Relaxed structures: Fm-3m SnTe(100) on P63mc AlN(10-10)

3 cells of SnTe(100) on 4 of AlN(10-10), with [001] along [1-210]; the film is strained by +4.6% and −2.1% in the plane and +0.1% along its normal. The learned potential PET-MAD placed the film on the substrate, for up to three pairs of terminations. DFT then relaxed up to 6 Å on each side of the interface, with the rest of the substrate held and the rest of the film rigid, and the same atoms of each slab alone.

The strained slab of Fm-3m SnTe(100) alone (21 Sn and 21 Te atoms), relaxed in r2SCAN+rVV10:
42
Lattice="-6.2031 0 0 -3.1016 -9.9436 0 0 0 32" pbc="T T F"
Te -4.603 -9.506 6.504
Te -7.704 -6.192 6.504
Te -4.604 -2.877 6.504
Sn -7.697 -9.184 6.61
Sn -4.595 -5.869 6.61
Sn -1.492 -2.554 6.61
Sn -4.596 -9.268 9.533
Sn -7.697 -5.953 9.533
Sn -4.594 -2.639 9.533
Te -7.704 -9.486 9.598
Te -4.602 -6.171 9.597
Te -1.501 -2.856 9.597
Sn -7.696 -9.328 12.834
Te -4.594 -9.328 12.834
Te -7.696 -6.013 12.834
Sn -4.594 -6.013 12.834
Te -4.594 -2.699 12.834
Sn -1.493 -2.699 12.834
Te -7.696 -9.328 16.004
Sn -4.594 -9.328 16.004
Sn -7.696 -6.013 16.004
Te -4.594 -6.013 16.004
Sn -4.594 -2.699 16.004
Te -1.493 -2.699 16.004
Sn -7.696 -9.328 19.174
Te -4.594 -9.328 19.174
Te -7.696 -6.013 19.174
Sn -4.594 -6.013 19.174
Te -4.594 -2.699 19.174
Sn -1.493 -2.699 19.174
Te -7.701 -9.487 22.412
Sn -4.604 -9.317 22.442
Te -4.6 -6.173 22.412
Sn -7.706 -6.003 22.442
Te -1.498 -2.858 22.412
Sn -4.604 -2.688 22.442
Sn -7.701 -9.18 25.403
Sn -4.599 -5.865 25.403
Sn -1.498 -2.551 25.403
Te -4.594 -9.497 25.471
Te -7.695 -6.182 25.471
Te -4.594 -2.868 25.471
